Relaxed structures from a DFT study of interstitial C at the C core of the basal 90° Shockley partial in SiC (P63mc)

They can include metastable forms and reference structures, such as a clean host or a free molecule. Learned potentials proposed many of the starting structures, and made any amorphous part.

The defect in the dipole's cell (C449Si448, charge -2), relaxed in r2SCAN:
897
Lattice="19.5527 -20.1928 -1.5565 17.7566 20.1928 1.5522 0 0 12.3107" pbc="T T T"
C 17.569 -17.967 -0.016
Si 19.359 -17.342 -0.013
C 19.445 -15.448 -0.013
Si 15.933 -14.799 -0.012
Si 21.233 -14.819 -0.013
C 15.967 -12.911 -0.012
C 21.278 -12.916 -0.013
Si 14.203 -12.281 -0.01
Si 19.508 -12.288 -0.012
Si 24.843 -12.298 -0.017
C 14.207 -10.413 -0.01
C 19.521 -10.398 -0.012
C 24.861 -10.387 -0.013
Si 12.431 -9.798 -0.009
Si 17.743 -9.77 -0.011
Si 28.431 -9.759 -0.014
Si 23.081 -9.749 -0.012
C 12.423 -7.934 -0.013
C 17.729 -7.882 -0.011
C 23.079 -7.84 -0.01
C 28.444 -7.828 -0.008
Si 8.889 -7.332 -0.01
Si 14.183 -7.299 -0.011
Si 19.495 -7.243 -0.011
Si 24.86 -7.194 -0.009
Si 30.238 -7.207 -0.016
C 8.898 -5.485 -0.015
C 14.157 -5.437 -0.012
C 19.45 -5.356 -0.011
C 24.836 -5.282 -0.004
C 30.265 -5.289 -0.021
Si 10.67 -4.903 -0.023
Si 5.431 -4.78 -0.002
Si 15.893 -4.76 -0.011
Si 21.21 -4.706 -0.011
Si 32.087 -4.692 -0.011
Si 26.624 -4.616 0.031
C 10.714 -3.101 -0.034
C 5.509 -2.891 0.008
C 15.811 -2.875 -0.011
C 21.103 -2.812 -0.016
C 32.167 -2.786 -0.017
Si 9.057 -2.341 -0.038
Si 14.021 -2.279 -0.014
Si 3.796 -2.223 0.006
Si 19.281 -2.201 -0.011
Si 24.647 -2.113 0.01
Si 30.379 -2.109 -0.029
C 13.83 -0.392 -0.001
C 3.967 -0.325 0.007
C 19.08 -0.317 -0.014
C 36.003 -0.304 -0.01
C 26.57 -2.682 0.091
C 9.618 -0.613 0.424
Si 27.168 0.539 0.371
C 11.033 -0.605 1.273
Si 25.078 0.538 1.402
C 20.216 -17.976 1.53
Si 22.023 -17.355 1.533
C 22.105 -15.457 1.528
C 16.799 -15.436 1.525
Si 18.577 -14.809 1.525
Si 23.905 -14.837 1.527
C 13.322 -12.889 1.529
C 18.619 -12.914 1.526
C 23.944 -12.925 1.525
Si 16.853 -12.285 1.526
Si 22.172 -12.288 1.526
C 11.549 -10.417 1.532
C 16.862 -10.406 1.527
C 22.188 -10.389 1.527
C 27.536 -10.399 1.526
Si 9.773 -9.804 1.533
Si 15.086 -9.785 1.53
Si 20.407 -9.76 1.528
Si 25.758 -9.747 1.526
C 9.772 -7.944 1.528
C 15.073 -7.909 1.53
C 20.396 -7.863 1.529
C 25.764 -7.825 1.529
Si 11.543 -7.336 1.533
Si 16.832 -7.265 1.528
Si 22.17 -7.222 1.529
Si 27.552 -7.185 1.535
C 11.537 -5.49 1.532
C 6.277 -5.433 1.532
C 16.792 -5.388 1.528
C 22.128 -5.329 1.529
C 27.562 -5.265 1.546
Si 8.053 -4.827 1.526
Si 13.276 -4.817 1.527
Si 18.538 -4.731 1.528
Si 23.898 -4.673 1.532
Si 29.389 -4.656 1.532
C 8.116 -2.979 1.51
C 13.24 -2.952 1.526
C 2.898 -2.854 1.544
C 18.437 -2.842 1.527
C 23.785 -2.779 1.534
C 29.459 -2.759 1.532
Si 11.479 -2.399 1.489
Si 6.436 -2.263 1.525
Si 16.629 -2.228 1.536
Si 21.947 -2.174 1.529
Si 33.121 -2.176 1.526
C 6.607 -0.36 1.526
C 1.333 -0.311 1.545
C 16.429 -0.347 1.532
C 21.702 -0.292 1.526
C 33.357 -0.283 1.499
Si 3.139 0.313 1.549
Si 8.426 0.261 1.502
Si 19.898 0.324 1.534
Si 35.158 0.334 1.521
Si 29.924 0.393 1.523
C 14.346 2.136 1.539
C 3.324 2.207 1.544
C 8.718 2.152 1.487
C 19.719 2.217 1.537
C 24.905 2.388 1.55
Si 10.606 2.681 1.505
Si 5.144 2.82 1.537
Si 16.115 2.791 1.541
Si 21.459 2.865 1.537
Si 31.851 2.891 1.543
C 10.619 4.622 1.523
C 5.224 4.72 1.537
C 16.043 4.691 1.538
C 21.387 4.75 1.544
C 31.914 4.775 1.543
Si 7.033 5.33 1.522
Si 12.42 5.265 1.537
Si 17.814 5.341 1.542
Si 28.419 5.458 1.549
C 7.063 7.249 1.533
C 12.421 7.199 1.54
C 17.785 7.242 1.544
C 28.421 7.319 1.546
Si 10.641 7.846 1.537
Si 15.996 7.851 1.544
Si 21.336 7.891 1.547
C 10.653 9.771 1.542
C 16.002 9.754 1.546
C 21.329 9.77 1.547
C 26.643 9.777 1.547
Si 14.226 10.392 1.545
Si 19.559 10.399 1.546
Si 24.869 10.395 1.548
C 14.254 12.303 1.548
C 19.579 12.292 1.548
C 24.871 12.26 1.548
Si 16.045 12.926 1.548
Si 21.358 12.913 1.548
C 16.102 14.822 1.55
Si 27.665 -2.092 1.606
Si 14.569 0.227 1.582
C 30.077 2.286 1.557
Si 26.656 2.993 1.601
C 26.658 4.847 1.575
Si 23.137 5.407 1.552
C 23.113 7.286 1.551
Si 26.647 7.919 1.553
C 21.404 14.796 1.551
Si 17.901 15.452 1.551
C 18.009 17.349 1.554
Si 16.261 17.993 1.55
C 28.155 -0.239 1.736
Si 8.972 -2.298 3.025
Si 24.689 -2.117 3.042
C 9.085 -0.403 3.027
C 30.818 -0.25 3.013
C 24.416 -0.235 2.998
Si 22.557 0.361 3.045
Si 7.856 2.788 3.049
C 17.564 -17.966 3.063
Si 19.355 -17.34 3.066
C 19.441 -15.447 3.065
Si 15.943 -14.785 3.065
Si 21.23 -14.817 3.065
C 15.973 -12.903 3.067
C 21.275 -12.915 3.064
Si 14.205 -12.282 3.069
Si 19.506 -12.287 3.065
Si 24.844 -12.296 3.063
C 14.208 -10.415 3.07
C 19.52 -10.397 3.067
C 24.862 -10.386 3.065
Si 12.434 -9.801 3.07
Si 17.742 -9.771 3.067
Si 28.432 -9.756 3.067
Si 23.082 -9.749 3.066
C 12.428 -7.941 3.07
C 17.727 -7.883 3.068
C 23.079 -7.84 3.067
C 28.444 -7.826 3.075
Si 8.897 -7.33 3.066
Si 14.183 -7.295 3.07
Si 19.493 -7.243 3.068
Si 24.861 -7.194 3.068
Si 30.238 -7.207 3.076
C 8.909 -5.478 3.059
C 14.156 -5.43 3.071
C 19.447 -5.357 3.068
C 24.838 -5.285 3.068
C 30.267 -5.289 3.084
Si 10.664 -4.854 3.065
Si 5.439 -4.771 3.069
Si 15.895 -4.761 3.069
Si 21.207 -4.708 3.068
Si 32.093 -4.699 3.074
Si 26.627 -4.618 3.075
C 10.68 -2.995 3.066
C 5.531 -2.878 3.072
C 15.81 -2.89 3.071
C 21.095 -2.817 3.067
C 32.186 -2.804 3.078
C 26.578 -2.686 3.077
Si 14.014 -2.252 3.071
Si 3.81 -2.221 3.08
Si 19.274 -2.203 3.068
Si 30.416 -2.113 3.069
C 13.78 -0.447 3.077
C 3.988 -0.325 3.088
C 19.059 -0.321 3.065
C 35.996 -0.302 3.072
Si 10.945 0.122 3.07
Si 0.499 0.324 3.088
Si 5.801 0.281 3.09
Si 17.245 0.291 3.071
Si 32.561 0.358 3.05
C 11.457 2.025 3.061
C 6.018 2.177 3.079
C 17.056 2.189 3.071
C 22.35 2.248 3.077
C 32.703 2.252 3.075
C 27.52 2.377 3.147
Si 13.343 2.647 3.068
Si 18.806 2.833 3.072
Si 24.064 2.932 3.099
Si 34.477 2.868 3.074
Si 29.27 2.998 3.092
C 13.315 4.607 3.073
C 7.912 4.692 3.066
C 18.727 4.724 3.077
C 24.024 4.803 3.101
C 29.293 4.848 3.083
Si 9.729 5.277 3.07
Si 15.109 5.286 3.076
Si 20.486 5.372 3.081
Si 25.775 5.448 3.109
Si 31.064 5.433 3.082
C 9.744 7.212 3.076
C 15.098 7.209 3.08
C 20.455 7.263 3.084
C 25.765 7.313 3.095
Si 13.315 7.839 3.078
Si 7.968 7.871 3.076
Si 18.673 7.873 3.082
Si 23.99 7.911 3.09
Si 29.306 7.917 3.085
C 13.326 9.756 3.082
C 18.671 9.764 3.084
C 23.984 9.777 3.087
Si 11.551 10.414 3.081
Si 16.896 10.393 3.083
Si 22.214 10.402 3.086
C 11.571 12.342 3.085
C 16.924 12.295 3.086
C 22.227 12.283 3.087
Si 13.37 12.946 3.084
Si 18.707 12.922 3.087
Si 24.003 12.893 3.085
C 13.417 14.849 3.085
C 18.764 14.813 3.089
Si 20.554 15.444 3.09
Si 15.229 15.465 3.088
C 15.332 17.364 3.088
Si 18.919 17.985 3.094
Si 27.873 0.565 3.441
Si 8.393 0.245 4.535
Si 29.966 0.538 4.47
C 20.215 -17.975 4.603
Si 22.02 -17.352 4.608
C 22.102 -15.455 4.603
C 16.795 -15.437 4.604
Si 18.574 -14.809 4.604
Si 23.902 -14.834 4.602
C 13.318 -12.896 4.608
C 18.617 -12.914 4.604
C 23.942 -12.923 4.601
Si 16.852 -12.284 4.606
Si 22.17 -12.287 4.603
C 11.55 -10.417 4.61
C 16.861 -10.405 4.608
C 22.188 -10.387 4.604
C 27.536 -10.396 4.604
Si 9.775 -9.805 4.609
Si 15.085 -9.782 4.608
Si 20.408 -9.759 4.605
Si 25.759 -9.744 4.604
C 9.774 -7.947 4.604
C 15.072 -7.905 4.61
C 20.398 -7.861 4.606
C 25.763 -7.822 4.608
Si 11.542 -7.332 4.604
Si 16.831 -7.263 4.609
Si 22.173 -7.219 4.606
Si 27.547 -7.175 4.613
C 11.533 -5.481 4.604
C 6.28 -5.432 4.606
C 16.79 -5.387 4.611
C 22.135 -5.324 4.606
C 27.54 -5.24 4.625
Si 8.057 -4.836 4.589
Si 13.27 -4.806 4.609
Si 18.537 -4.73 4.608
Si 23.91 -4.665 4.605
Si 29.344 -4.604 4.609
C 8.114 -2.972 4.563
C 2.907 -2.851 4.621
C 13.22 -2.934 4.617
C 18.433 -2.841 4.609
C 23.82 -2.764 4.596
C 29.341 -2.631 4.604
Si 11.455 -2.375 4.645
Si 6.426 -2.267 4.615
Si 16.626 -2.226 4.604
Si 21.959 -2.172 4.598
Si 33.132 -2.177 4.608
C 1.361 -0.311 4.631
C 16.423 -0.345 4.614
C 21.704 -0.292 4.574
C 33.358 -0.284 4.605
Si 14.562 0.232 4.57
Si 3.186 0.308 4.649
Si 19.897 0.324 4.592
Si 35.156 0.336 4.614
Si 25.119 0.389 4.598
C 8.735 2.133 4.588
C 14.356 2.14 4.598
C 3.344 2.202 4.634
C 19.714 2.218 4.608
C 24.953 2.287 4.631
C 30.134 2.389 4.621
Si 10.62 2.686 4.611
Si 5.172 2.802 4.638
Si 16.122 2.793 4.601
Si 21.452 2.865 4.612
Si 31.884 2.934 4.616
C 10.624 4.626 4.616
C 5.233 4.71 4.625
C 16.047 4.693 4.612
C 21.385 4.752 4.619
C 31.934 4.804 4.618
Si 7.039 5.328 4.616
Si 12.426 5.269 4.61
Si 17.817 5.343 4.614
Si 23.131 5.42 4.627
Si 28.419 5.447 4.632
C 7.065 7.249 4.617
C 12.423 7.203 4.617
C 17.787 7.243 4.619
C 23.109 7.295 4.627
C 28.421 7.313 4.626
Si 10.643 7.85 4.615
Si 15.998 7.853 4.615
Si 21.333 7.895 4.623
Si 26.647 7.918 4.631
C 10.654 9.774 4.62
C 16.002 9.756 4.619
C 21.328 9.773 4.624
C 26.644 9.776 4.625
Si 14.226 10.395 4.619
Si 19.559 10.401 4.622
Si 24.871 10.397 4.625
C 14.254 12.307 4.622
C 19.581 12.294 4.625
C 24.876 12.266 4.623
Si 16.045 12.927 4.624
Si 21.36 12.917 4.625
C 16.102 14.824 4.626
C 21.41 14.802 4.627
Si 17.902 15.454 4.628
C 18.009 17.352 4.633
Si 16.259 17.994 4.629
Si 27.384 -2.062 4.673
C 6.608 -0.367 4.656
Si 26.662 2.974 4.675
C 26.656 4.834 4.65
C 26.895 -0.231 4.798
C 10.962 -0.574 4.91
C 9.485 -0.563 5.734
C 17.565 -17.966 6.136
Si 19.354 -17.34 6.139
C 19.441 -15.447 6.141
Si 15.932 -14.798 6.143
Si 21.228 -14.815 6.14
C 15.966 -12.911 6.144
C 21.274 -12.914 6.141
Si 14.202 -12.281 6.145
Si 19.506 -12.286 6.142
Si 24.843 -12.294 6.138
C 14.206 -10.413 6.146
C 19.52 -10.396 6.144
C 24.862 -10.384 6.142
Si 12.431 -9.797 6.149
Si 17.743 -9.769 6.145
Si 28.433 -9.754 6.142
Si 23.081 -9.748 6.143
C 12.423 -7.931 6.149
C 17.73 -7.881 6.146
C 23.079 -7.839 6.145
C 28.445 -7.825 6.148
Si 8.892 -7.34 6.14
Si 14.181 -7.29 6.149
Si 19.495 -7.242 6.145
Si 24.86 -7.192 6.147
Si 30.238 -7.205 6.139
C 8.904 -5.495 6.128
C 19.451 -5.355 6.145
C 30.266 -5.287 6.135
Si 5.433 -4.79 6.146
Si 15.89 -4.756 6.148
Si 21.21 -4.705 6.144
Si 32.087 -4.692 6.144
C 5.52 -2.905 6.146
C 21.103 -2.811 6.14
C 32.166 -2.786 6.137
Si 8.999 -2.381 6.077
Si 19.281 -2.2 6.141
Si 30.378 -2.109 6.125
C 19.076 -0.315 6.142
C 24.237 -0.259 6.101
C 36.009 -0.304 6.145
C 30.639 -0.218 6.077
Si 17.253 0.3 6.141
Si 22.492 0.352 6.124
Si 32.492 0.369 6.121
C 11.668 2.123 6.131
C 17.056 2.196 6.146
C 22.34 2.248 6.148
Si 13.447 2.772 6.134
Si 18.809 2.835 6.148
C 13.367 4.677 6.149
C 14.15 -5.421 6.152
C 24.836 -5.282 6.151
Si 10.667 -4.89 6.155
Si 26.624 -4.615 6.186
C 10.682 -3.069 6.17
C 15.801 -2.869 6.151
C 26.57 -2.682 6.246
Si 14.011 -2.263 6.153
Si 3.814 -2.227 6.166
Si 24.647 -2.113 6.165
C 13.801 -0.381 6.157
C 4.051 -0.332 6.212
Si 12 0.219 6.194
Si 0.5 0.324 6.159
C 6.072 2.163 6.192
C 32.69 2.253 6.153
C 27.509 2.355 6.227
Si 7.928 2.759 6.15
Si 24.057 2.937 6.153
Si 29.262 2.946 6.175
Si 34.471 2.866 6.154
C 7.933 4.679 6.154
C 18.729 4.726 6.154
C 24.02 4.806 6.159
C 29.287 4.817 6.169
Si 9.742 5.293 6.153
Si 15.142 5.323 6.15
Si 20.488 5.372 6.158
Si 25.775 5.446 6.182
Si 31.057 5.422 6.16
C 9.747 7.223 6.155
C 15.115 7.231 6.157
C 20.457 7.264 6.161
C 25.765 7.312 6.172
Si 13.325 7.849 6.152
Si 7.969 7.878 6.155
Si 18.674 7.875 6.158
Si 23.989 7.91 6.166
Si 29.306 7.918 6.163
C 13.33 9.76 6.157
C 18.671 9.765 6.16
C 23.984 9.777 6.163
Si 11.554 10.412 6.159
Si 16.896 10.394 6.159
Si 22.214 10.402 6.162
C 11.577 12.332 6.163
C 16.923 12.296 6.162
C 22.227 12.284 6.163
Si 13.373 12.944 6.164
Si 18.708 12.923 6.163
Si 24.005 12.891 6.16
C 13.423 14.846 6.167
C 18.765 14.814 6.166
Si 20.557 15.445 6.167
Si 15.232 15.464 6.166
C 15.339 17.362 6.168
Si 18.927 17.985 6.173
Si 5.926 0.259 6.257
Si 27.168 0.539 6.526
Si 9.464 0.214 7.446
C 8.102 -3.016 7.615
Si 25.078 0.538 7.557
C 8.963 2.124 7.614
C 20.208 -17.976 7.678
Si 22.013 -17.35 7.678
C 22.099 -15.453 7.678
C 16.798 -15.436 7.681
Si 18.575 -14.808 7.68
Si 23.899 -14.831 7.672
C 13.321 -12.889 7.685
C 18.618 -12.914 7.681
C 23.941 -12.921 7.676
Si 16.853 -12.285 7.682
Si 22.169 -12.286 7.68
C 11.547 -10.417 7.687
C 16.861 -10.406 7.683
C 22.188 -10.387 7.682
C 27.537 -10.396 7.68
Si 9.773 -9.802 7.69
Si 15.086 -9.784 7.684
Si 20.407 -9.76 7.683
Si 25.759 -9.745 7.681
C 9.77 -7.94 7.686
C 15.075 -7.907 7.683
C 20.397 -7.862 7.684
C 25.765 -7.824 7.685
Si 11.54 -7.329 7.693
Si 16.832 -7.263 7.684
Si 22.17 -7.222 7.684
Si 27.552 -7.184 7.691
C 11.528 -5.478 7.699
C 6.271 -5.443 7.687
C 16.792 -5.382 7.684
C 22.129 -5.329 7.684
C 27.562 -5.264 7.702
Si 8.051 -4.856 7.659
Si 13.26 -4.795 7.69
Si 18.54 -4.729 7.683
Si 23.899 -4.673 7.687
Si 29.389 -4.655 7.688
C 2.903 -2.862 7.698
C 13.201 -2.911 7.697
C 18.438 -2.839 7.682
C 23.786 -2.779 7.689
C 29.458 -2.758 7.688
Si 6.407 -2.344 7.702
Si 11.43 -2.312 7.699
Si 16.634 -2.224 7.684
Si 21.948 -2.173 7.684
Si 33.121 -2.176 7.68
C 1.342 -0.312 7.699
C 16.431 -0.339 7.688
C 21.702 -0.291 7.681
C 33.355 -0.283 7.651
Si 3.154 0.31 7.712
Si 14.614 0.272 7.694
Si 19.899 0.327 7.686
Si 35.154 0.335 7.672
Si 29.923 0.393 7.678
C 3.332 2.206 7.701
C 14.379 2.171 7.688
C 19.717 2.22 7.689
C 30.076 2.286 7.713
C 24.905 2.389 7.705
Si 5.161 2.811 7.701
Si 10.751 2.766 7.675
Si 16.144 2.813 7.688
Si 21.459 2.866 7.69
Si 31.851 2.891 7.698
C 5.228 4.717 7.694
C 10.678 4.674 7.687
C 16.059 4.709 7.692
C 21.387 4.752 7.698
C 26.658 4.847 7.73
C 31.914 4.775 7.698
Si 7.038 5.332 7.68
Si 12.46 5.311 7.69
Si 17.826 5.351 7.694
Si 23.138 5.408 7.706
Si 28.419 5.457 7.704
C 12.436 7.227 7.694
C 17.792 7.249 7.698
C 7.064 7.253 7.69
C 23.114 7.287 7.705
C 28.421 7.319 7.701
Si 10.648 7.856 7.695
Si 16.005 7.863 7.696
Si 21.336 7.892 7.701
Si 26.646 7.92 7.709
C 10.656 9.777 7.698
C 16.005 9.762 7.698
C 21.329 9.771 7.7
C 26.643 9.778 7.703
Si 14.227 10.397 7.699
Si 19.558 10.399 7.7
Si 24.869 10.395 7.702
C 14.254 12.306 7.702
C 19.579 12.292 7.702
C 24.872 12.262 7.7
Si 16.046 12.927 7.702
Si 21.358 12.912 7.702
C 16.104 14.823 7.704
C 21.406 14.794 7.703
Si 17.903 15.452 7.706
C 18.013 17.349 7.709
Si 16.263 17.993 7.705
Si 27.665 -2.092 7.762
C 11.231 -0.414 7.756
Si 26.655 2.993 7.757
C 6.754 -0.499 7.882
C 28.155 -0.239 7.891
C 8.254 -0.493 8.621
C 17.563 -17.967 9.217
Si 19.353 -17.34 9.218
C 19.441 -15.447 9.219
Si 15.943 -14.786 9.221
Si 21.229 -14.816 9.218
C 15.973 -12.904 9.222
C 21.275 -12.914 9.219
Si 14.205 -12.283 9.224
Si 19.506 -12.287 9.221
Si 24.845 -12.298 9.213
C 14.208 -10.416 9.224
C 19.52 -10.397 9.222
C 24.863 -10.387 9.22
Si 12.434 -9.802 9.224
Si 17.742 -9.771 9.222
Si 28.432 -9.756 9.222
Si 23.082 -9.749 9.221
C 12.429 -7.943 9.221
C 17.729 -7.882 9.222
C 23.08 -7.84 9.222
C 28.444 -7.826 9.23
Si 8.89 -7.325 9.225
Si 14.184 -7.295 9.22
Si 19.494 -7.243 9.222
Si 24.861 -7.194 9.223
Si 30.238 -7.206 9.232
C 8.89 -5.47 9.219
C 14.158 -5.428 9.217
C 19.449 -5.356 9.223
C 24.839 -5.285 9.223
C 30.267 -5.288 9.24
Si 5.429 -4.799 9.237
Si 10.637 -4.829 9.219
Si 15.893 -4.756 9.222
Si 21.209 -4.707 9.223
Si 32.093 -4.699 9.23
Si 26.627 -4.618 9.231
C 10.604 -2.953 9.215
C 5.516 -2.921 9.248
C 15.811 -2.868 9.222
C 21.096 -2.816 9.221
C 32.186 -2.804 9.233
C 26.578 -2.686 9.233
Si 8.853 -2.302 9.187
Si 14.021 -2.261 9.232
Si 3.804 -2.237 9.24
Si 19.278 -2.202 9.222
Si 24.689 -2.117 9.197
Si 30.416 -2.113 9.224
C 13.809 -0.374 9.247
C 19.064 -0.318 9.218
C 30.817 -0.251 9.168
C 35.987 -0.303 9.221
C 24.416 -0.235 9.153
Si 0.485 0.324 9.232
Si 17.26 0.303 9.225
Si 22.557 0.362 9.199
Si 32.56 0.358 9.205
C 11.667 2.128 9.231
C 6.046 2.153 9.218
C 17.063 2.199 9.229
C 22.349 2.249 9.233
C 32.702 2.252 9.23
Si 7.924 2.743 9.157
Si 13.449 2.78 9.236
Si 18.814 2.84 9.228
Si 34.476 2.868 9.228
Si 29.27 2.997 9.248
C 7.934 4.669 9.192
C 13.37 4.683 9.231
C 18.732 4.73 9.234
C 29.293 4.848 9.239
Si 9.746 5.284 9.223
Si 15.147 5.329 9.234
Si 20.49 5.375 9.237
Si 31.063 5.433 9.237
C 9.747 7.218 9.231
C 15.116 7.236 9.236
C 20.458 7.265 9.239
Si 7.97 7.875 9.229
Si 13.325 7.854 9.237
Si 18.676 7.877 9.238
Si 23.989 7.911 9.245
Si 29.305 7.916 9.241
C 13.329 9.765 9.239
C 18.671 9.766 9.239
C 23.984 9.777 9.241
Si 11.552 10.418 9.238
Si 16.897 10.396 9.239
Si 22.212 10.399 9.241
C 11.571 12.344 9.241
C 16.923 12.296 9.241
C 22.223 12.279 9.241
Si 13.37 12.947 9.24
Si 18.707 12.921 9.242
Si 24 12.885 9.24
C 13.417 14.849 9.241
C 18.764 14.811 9.244
Si 20.555 15.437 9.245
Si 15.229 15.464 9.242
C 15.331 17.363 9.241
Si 18.923 17.983 9.248
C 3.976 -0.337 9.253
Si 11.979 0.222 9.278
Si 5.787 0.253 9.283
C 27.52 2.376 9.303
Si 24.063 2.933 9.255
C 24.023 4.804 9.256
Si 25.775 5.448 9.264
C 25.765 7.313 9.251
Si 27.873 0.565 9.597
Si 8.404 0.243 10.386
Si 29.967 0.538 10.626
Si 23.903 -14.833 10.749
C 11.533 -5.484 10.739
C 21.705 -0.292 10.729
Si 19.9 0.326 10.749
C 8.75 2.123 10.704
Si 7.04 5.318 10.744
C 20.213 -17.976 10.756
Si 22.017 -17.351 10.755
C 22.103 -15.454 10.755
C 16.797 -15.438 10.76
Si 18.576 -14.81 10.76
C 13.318 -12.895 10.763
C 18.619 -12.915 10.76
C 23.943 -12.923 10.753
Si 16.853 -12.286 10.762
Si 22.171 -12.288 10.757
C 11.548 -10.417 10.764
C 16.862 -10.406 10.762
C 22.189 -10.388 10.76
C 27.535 -10.401 10.757
Si 9.773 -9.802 10.765
Si 15.087 -9.784 10.761
Si 20.408 -9.759 10.76
Si 25.758 -9.746 10.759
C 9.77 -7.942 10.761
C 15.074 -7.907 10.76
C 20.399 -7.861 10.761
C 25.763 -7.823 10.763
Si 11.541 -7.332 10.751
Si 16.832 -7.263 10.761
Si 22.173 -7.22 10.761
Si 27.547 -7.176 10.769
C 6.27 -5.446 10.772
C 16.792 -5.384 10.76
C 22.135 -5.324 10.761
C 27.54 -5.241 10.781
Si 8.039 -4.831 10.763
Si 13.276 -4.816 10.757
Si 18.539 -4.731 10.762
Si 23.91 -4.666 10.761
Si 29.344 -4.605 10.765
C 8.08 -2.972 10.769
C 13.236 -2.958 10.751
C 2.896 -2.86 10.775
C 18.438 -2.841 10.761
C 23.82 -2.764 10.752
C 29.342 -2.631 10.76
Si 11.464 -2.367 10.754
Si 6.407 -2.273 10.792
Si 16.636 -2.226 10.764
Si 21.959 -2.171 10.754
Si 33.131 -2.177 10.763
Si 27.384 -2.063 10.828
C 11.268 -0.529 10.785
C 6.622 -0.377 10.829
C 1.326 -0.313 10.773
C 16.442 -0.341 10.766
C 33.356 -0.285 10.76
Si 3.131 0.311 10.781
Si 14.63 0.271 10.779
Si 35.154 0.335 10.768
Si 25.119 0.389 10.753
C 3.327 2.206 10.768
C 14.384 2.17 10.774
C 19.714 2.219 10.767
C 24.952 2.287 10.786
C 30.135 2.388 10.776
Si 10.662 2.665 10.754
Si 5.156 2.814 10.757
Si 16.146 2.812 10.773
Si 21.453 2.866 10.77
Si 31.885 2.933 10.772
Si 26.662 2.974 10.83
C 10.635 4.618 10.763
C 5.227 4.717 10.76
C 16.059 4.708 10.773
C 21.385 4.753 10.776
C 26.655 4.834 10.806
C 31.934 4.804 10.774
Si 12.433 5.282 10.769
Si 17.826 5.35 10.775
Si 23.132 5.42 10.783
Si 28.419 5.447 10.788
C 7.065 7.244 10.761
C 12.425 7.21 10.771
C 17.792 7.249 10.776
C 23.11 7.295 10.783
C 28.421 7.313 10.782
Si 10.643 7.852 10.771
Si 16.004 7.862 10.777
Si 21.334 7.894 10.78
Si 26.647 7.919 10.787
C 10.654 9.775 10.775
C 16.004 9.761 10.778
C 21.327 9.772 10.78
C 26.643 9.777 10.781
Si 14.227 10.397 10.779
Si 19.557 10.399 10.779
Si 24.87 10.395 10.781
C 14.253 12.307 10.78
C 19.577 12.29 10.781
C 24.872 12.264 10.78
Si 16.045 12.927 10.78
Si 21.355 12.908 10.781
C 16.102 14.823 10.781
C 21.401 14.788 10.784
Si 17.901 15.452 10.782
C 18.007 17.35 10.784
Si 16.256 17.993 10.781
C 26.895 -0.231 10.954
C 9.798 -0.583 11.186
C 30.64 -0.218 12.233
C 24.237 -0.259 12.257
Si 12.03 0.201 12.284
Si 0.49 0.324 12.313
Si 5.782 0.289 12.323
Si 17.258 0.297 12.312
Si 22.491 0.352 12.281
Si 32.493 0.368 12.278
C 11.633 2.094 12.301
C 6.004 2.182 12.301
C 17.057 2.194 12.312
C 22.34 2.247 12.304
C 32.691 2.253 12.309
Si 7.85 2.763 12.253
Si 13.423 2.763 12.311
Si 18.81 2.834 12.311
Si 24.058 2.937 12.309
Si 29.262 2.946 12.33
Si 34.473 2.865 12.311
C 7.913 4.679 12.284
C 13.354 4.668 12.308
C 18.729 4.725 12.314
C 24.02 4.805 12.315
C 29.287 4.817 12.325
Si 9.727 5.276 12.296
Si 15.134 5.318 12.311
Si 20.488 5.372 12.316
Si 25.775 5.445 12.338
Si 31.057 5.422 12.315
C 9.743 7.213 12.306
C 15.11 7.227 12.312
C 20.456 7.263 12.318
C 25.764 7.311 12.327
Si 13.319 7.841 12.314
Si 7.967 7.87 12.305
Si 18.674 7.874 12.318
Si 23.989 7.91 12.323
Si 29.306 7.918 12.318
C 13.328 9.755 12.316
C 18.671 9.764 12.319
C 23.984 9.776 12.32
Si 11.553 10.41 12.316
Si 16.896 10.393 12.319
Si 22.213 10.399 12.319
C 11.577 12.331 12.319
C 16.922 12.294 12.32
C 22.223 12.279 12.32
Si 13.372 12.944 12.321
Si 18.706 12.921 12.32
Si 24 12.885 12.321
C 13.423 14.845 12.323
C 18.761 14.811 12.322
Si 20.552 15.438 12.323
Si 15.232 15.463 12.322
C 15.338 17.362 12.323
Si 18.917 17.983 12.324
C 27.509 2.355 12.382
